Relaxed surfaces of CaFe2AsN (Cmcm)

Miller indices refer to the conventional cell with roughly a = 3.7 Å, b = 11.2 Å, c = 7.0 Å. A slab's termination, or an adsorbate's site, needn't be the most stable one. Unless it was free, the lattice is the bulk crystal's, which may come from another functional.

A (112) slab (20 As, 20 Ca, 40 Fe and 20 N atoms), relaxed in r2SCAN:
100
Lattice="10.2302 0 0 2.5713 11.2885 0 0 0 26.2812" pbc="T T F"
As 1.211 2.534 7.405
As 2.497 8.179 7.406
Fe 3.416 3.381 7.735
Fe 4.702 9.025 7.735
Fe 9.297 3.305 8.09
Ca 6.367 4.636 8.132
Fe 10.582 8.949 8.09
Ca 7.652 10.281 8.132
N 8.876 5.047 8.17
Ca 1.267 5.493 8.236
N 10.162 10.691 8.17
Ca 2.553 11.138 8.236
N 3.774 5.037 8.251
N 5.06 10.681 8.251
Fe 7.373 1.172 8.452
As 5.115 1.918 8.527
Fe 8.659 6.817 8.452
As 6.401 7.563 8.527
Fe 2.793 1.093 8.783
Fe 4.078 6.737 8.783
Fe 1.081 2.82 9.927
Fe 2.366 8.464 9.927
As 8.966 1.97 10.082
As 10.252 7.615 10.082
Fe 6.62 2.672 10.473
Fe 7.905 8.316 10.473
Ca 3.831 4.099 10.603
N 1.26 4.49 10.646
N 6.371 4.49 10.608
Ca 5.117 9.743 10.603
N 2.546 10.134 10.646
N 7.657 10.134 10.608
Fe 4.872 0.669 10.727
Fe 6.157 6.313 10.727
Ca 8.933 4.862 10.786
Ca 10.218 10.507 10.786
As 2.542 1.36 11.233
As 3.828 7.005 11.233
Fe 0.235 0.52 11.309
Fe 1.521 6.164 11.309
As 6.355 1.392 12.545
Fe 8.661 2.211 12.504
As 7.641 7.036 12.545
Fe 9.947 7.855 12.504
Fe 4.06 2.107 12.969
Fe 5.345 7.751 12.969
Ca 1.247 3.502 13.051
N 3.802 3.906 13.141
N 8.917 3.906 13.141
Ca 2.533 9.146 13.051
N 5.088 9.55 13.141
N 10.203 9.55 13.141
Ca 6.356 4.31 13.23
Ca 7.642 9.954 13.23
Fe 2.258 0.061 13.312
Fe 3.544 5.705 13.312
As 10.193 0.775 13.737
As 11.479 6.42 13.737
Fe 9.173 5.601 13.777
Fe 10.458 11.246 13.777
As 3.776 0.807 15.048
Fe 6.083 1.648 14.972
As 5.062 6.451 15.048
Fe 7.369 7.292 14.972
Ca 8.901 2.949 15.495
Ca 10.187 8.594 15.495
Fe 1.446 1.499 15.554
N 6.343 3.322 15.636
Fe 2.732 7.143 15.554
N 7.629 8.966 15.636
N 1.233 3.322 15.673
Ca 3.773 3.713 15.678
N 2.518 8.966 15.673
Ca 5.058 9.357 15.678
Fe 11.214 5.14 15.808
Fe 12.5 10.784 15.809
As 7.582 0.197 16.199
As 8.868 5.842 16.199
Fe 6.523 4.992 16.355
Fe 7.809 10.636 16.355
Fe 3.525 1.075 17.498
Fe 4.811 6.719 17.498
As 1.203 0.249 17.755
Fe 9.175 0.995 17.829
As 2.489 5.893 17.755
Fe 10.461 6.639 17.829
Ca 6.337 2.319 18.045
N 3.83 2.775 18.03
Ca 7.622 7.963 18.045
N 5.116 8.419 18.03
N 8.958 2.765 18.112
Ca 1.237 3.176 18.149
N 10.244 8.409 18.112
Ca 2.523 8.82 18.149
Fe 8.537 4.507 18.191
Fe 9.823 10.151 18.191
Fe 4.188 4.431 18.546
Fe 5.473 10.075 18.546
As 6.393 5.278 18.876
As 7.678 10.922 18.876

A (021) slab (12 As, 12 Ca, 24 Fe and 12 N atoms), relaxed in r2SCAN with the first 24 atoms held:
60
Lattice="3.6267 0 0 0 18.1405 0 0 0 27.9306" pbc="T T F"
Ca 0 1.215 11.675
Ca 1.813 10.285 11.675
Fe 1.813 3.769 11.883
Fe 0 12.839 11.883
As 0 5.406 12.127
As 1.813 14.477 12.127
Fe 0 7.807 12.536
Fe 1.813 16.877 12.536
N 1.813 2.406 13.088
N 0 11.476 13.088
Fe 1.813 6.076 13.64
Fe 0 15.146 13.64
As 1.813 8.476 14.049
As 0 17.546 14.049
Fe 1.813 1.043 14.293
Fe 0 10.113 14.293
Ca 0 3.597 14.501
Ca 1.813 12.668 14.501
N 1.813 5.275 15.274
N 0 14.346 15.274
Ca 0 6.953 16.048
Ca 1.813 16.024 16.048
Fe 0 0.437 16.255
Fe 1.813 9.507 16.255
As 1.813 8.742 7.375
As 0 17.812 7.375
Fe 0 7.235 7.739
Fe 1.813 16.305 7.739
Fe 0 1.764 8.441
Fe 1.813 10.835 8.441
N 0 5.884 8.834
N 1.813 14.953 8.833
Fe 1.813 0.315 9.266
Fe 0 9.385 9.266
As 1.813 2.863 9.58
As 0 11.933 9.58
Fe 0 4.436 9.842
Fe 1.813 13.506 9.842
Ca 1.813 6.948 10.147
Ca 0 16.018 10.147
N 0 8.64 10.931
N 1.813 17.71 10.931
As 1.813 2.074 16.472
As 0 11.145 16.472
Fe 1.813 4.483 16.938
Fe 0 13.553 16.938
N 1.813 8.205 17.536
N 0 17.275 17.536
Fe 0 2.775 17.935
Fe 1.813 11.845 17.935
Fe 1.813 6.723 18.514
Fe 0 15.793 18.514
As 0 5.168 18.632
As 1.813 14.239 18.632
Ca 1.813 0.334 18.899
Ca 0 9.405 18.899
N 0 1.948 19.606
N 1.813 11.019 19.606
Ca 1.813 3.32 20.19
Ca 0 12.391 20.191

A (031) slab (16 As, 16 Ca, 32 Fe and 16 N atoms, net moment 0.1 μB), relaxed in r2SCAN with the first 30 atoms held:
80
Lattice="3.6267 0 0 0 24.2757 0 0 0 28.0901" pbc="T T F"
Ca 0 23.212 11.953
Fe 1.813 20.662 12.209
Fe 0 16.573 12.294
As 0 19.008 12.264
N 1.813 0.726 12.411
N 0 12.864 12.411
Fe 0 9.155 12.529
Fe 1.813 5.066 12.614
As 0 6.72 12.559
Ca 0 2.516 12.87
Ca 1.813 14.29 13.586
Fe 0 11.74 13.842
Fe 1.813 7.651 13.927
As 1.813 10.086 13.897
N 1.813 3.942 14.045
N 0 16.08 14.045
Fe 1.813 0.233 14.163
Fe 0 20.42 14.248
As 1.813 22.074 14.193
Ca 1.813 17.87 14.504
Ca 0 5.368 15.22
As 0 1.164 15.531
Fe 1.813 2.818 15.476
Fe 0 23.005 15.561
N 1.813 7.158 15.679
N 0 19.296 15.679
As 0 13.152 15.826
Fe 0 15.587 15.797
Fe 1.813 11.498 15.881
Ca 0 8.948 16.138
As 1.813 9.15 7.288
N 0 3.583 7.781
Ca 1.813 4.989 7.866
Fe 0 7.737 7.88
Fe 1.813 11.383 8.009
As 0 12.702 8.637
Ca 0 17.075 8.784
Fe 0 10.091 8.996
As 0 0.357 9.126
N 0 6.45 9.104
Fe 0 2.796 9.249
N 1.813 18.574 9.158
Fe 1.813 13.97 9.279
Fe 1.813 23.083 9.526
Ca 0 20.319 9.564
Ca 1.813 7.881 10.341
Fe 0 5.302 10.519
Fe 1.813 1.191 10.65
As 1.813 3.638 10.638
N 1.813 21.739 10.709
N 0 9.677 10.782
As 1.813 15.696 10.887
Fe 1.813 18.109 10.935
Fe 0 14.006 10.998
Ca 1.813 11.432 11.211
Ca 1.813 20.704 16.854
Fe 0 18.144 17.083
Fe 1.813 14.056 17.2
As 1.813 16.489 17.185
N 0 22.494 17.309
N 1.813 10.399 17.353
Fe 0 2.555 17.493
As 1.813 4.204 17.501
Fe 1.813 6.746 17.467
Ca 1.813 24.209 17.727
Fe 0 5.362 18.451
Ca 0 11.877 18.541
Fe 1.813 9.112 18.583
N 1.813 13.482 18.898
N 0 1.495 19.027
As 0 7.636 19.103
Fe 0 21.984 19.069
Fe 1.813 17.816 19.208
As 0 19.435 19.173
Ca 0 15.12 19.621
Ca 1.813 2.661 19.997
Fe 1.813 20.65 20.053
Fe 0 0.127 20.222
N 1.813 16.525 20.244
As 1.813 22.936 20.71

A (031) slab (16 As, 16 Ca, 32 Fe and 16 N atoms, net moment 0.1 μB), relaxed in r2SCAN with the first 30 atoms held:
80
Lattice="3.6267 0 0 0 24.2757 0 0 0 27.9724" pbc="T T F"
Ca 0 5.368 11.953
Fe 1.813 2.818 12.209
As 0 1.164 12.264
Fe 0 23.005 12.294
N 1.813 7.158 12.411
N 0 19.296 12.411
Fe 0 15.587 12.529
Fe 1.813 11.498 12.614
As 0 13.152 12.559
Ca 0 8.948 12.87
Ca 1.813 20.722 13.586
Fe 0 18.172 13.842
Fe 1.813 14.083 13.927
As 1.813 16.518 13.897
N 1.813 10.374 14.045
N 0 22.512 14.045
Fe 0 2.576 14.248
As 1.813 4.23 14.193
Fe 1.813 6.665 14.163
Ca 1.813 0.026 14.504
Ca 0 11.8 15.22
As 0 7.596 15.531
Fe 1.813 9.25 15.476
Fe 0 5.161 15.561
N 0 1.452 15.679
N 1.813 13.59 15.679
As 0 19.584 15.826
Fe 0 22.019 15.797
Fe 1.813 17.93 15.881
Ca 0 15.38 16.138
As 1.813 15.668 7.348
N 0 10.037 7.788
N 1.813 22.081 7.846
Ca 1.813 11.449 7.859
Fe 0 14.225 7.897
Fe 1.813 17.953 8.015
Ca 0 23.492 8.464
As 0 19.177 8.918
Fe 1.813 20.791 8.879
Fe 0 16.6 9.033
As 0 6.805 9.122
N 0 12.905 9.093
N 1.813 0.847 9.192
Fe 0 9.24 9.248
Fe 1.813 5.26 9.537
Ca 0 2.469 9.554
Ca 1.813 14.322 10.341
Fe 0 11.752 10.506
As 1.813 10.082 10.636
N 1.813 3.93 10.733
Fe 1.813 7.631 10.653
N 0 16.109 10.79
Fe 1.813 0.269 10.886
As 1.813 22.109 10.903
Fe 0 20.451 11.01
Ca 1.813 17.888 11.247
Ca 1.813 2.877 16.881
Fe 0 0.31 17.093
Fe 1.813 20.487 17.153
As 1.813 22.896 17.198
N 0 4.654 17.32
N 1.813 16.869 17.376
Fe 0 9.01 17.477
As 1.813 10.654 17.49
Fe 1.813 13.184 17.468
Ca 1.813 6.39 17.728
Fe 0 11.806 18.452
Ca 0 18.301 18.531
Fe 1.813 15.564 18.594
Fe 1.813 0.334 18.813
N 1.813 20.028 18.932
N 0 7.97 19.018
Fe 0 4.219 19.106
As 0 14.081 19.098
Ca 0 21.535 19.303
As 0 1.623 19.433
Ca 1.813 9.145 19.99
Fe 1.813 2.923 20.099
Fe 0 6.637 20.24
As 1.813 5.181 20.746

A (021) slab (12 As, 12 Ca, 24 Fe and 12 N atoms, net moment 0.2 μB), relaxed in r2SCAN:
60
Lattice="3.6267 0 0 0 18.1405 0 0 0 28.1379" pbc="T T F"
N 0 3.166 7.86
Ca 1.813 4.542 8.178
As 1.813 8.755 8.413
Ca 0 13.85 8.419
As 0 17.938 8.63
Fe 0 7.227 8.675
Fe 1.813 16.356 8.69
Fe 0 2.149 9.176
Fe 1.813 10.86 9.465
N 1.813 14.794 9.597
N 0 5.747 9.651
Fe 0 9.331 10.196
Fe 1.813 0.33 10.279
As 0 11.842 10.58
As 1.813 2.721 10.698
Fe 0 4.369 10.842
Fe 1.813 13.458 10.903
Ca 1.813 6.93 11.126
Ca 0 16.059 11.175
N 0 8.594 11.885
N 1.813 17.677 11.924
Ca 1.813 10.259 12.628
Ca 0 1.22 12.702
Fe 0 12.843 12.81
Fe 1.813 3.752 12.891
As 0 5.391 13.086
As 1.813 14.485 13.087
Fe 0 7.806 13.529
Fe 1.813 16.874 13.553
N 0 11.475 14.016
N 1.813 2.408 14.122
Fe 1.813 6.077 14.609
Fe 0 15.149 14.585
As 1.813 8.492 15.052
As 0 17.538 15.051
Fe 0 10.13 15.246
Fe 1.813 1.04 15.328
Ca 1.813 12.662 15.436
Ca 0 3.624 15.51
N 0 14.346 16.214
N 1.813 5.289 16.253
Ca 0 6.953 17.012
Ca 1.813 15.964 16.963
Fe 0 0.425 17.234
Fe 1.813 9.513 17.296
As 0 11.161 17.44
As 1.813 2.041 17.558
Fe 1.813 4.552 17.942
Fe 0 13.552 17.859
N 1.813 8.135 18.486
N 0 17.229 18.541
Fe 0 3.022 18.672
Fe 1.813 11.734 18.962
Fe 0 15.667 19.448
Fe 1.813 6.656 19.463
As 1.813 14.085 19.508
Ca 1.813 0.032 19.719
As 0 5.128 19.725
Ca 0 9.341 19.96
N 1.813 10.717 20.278
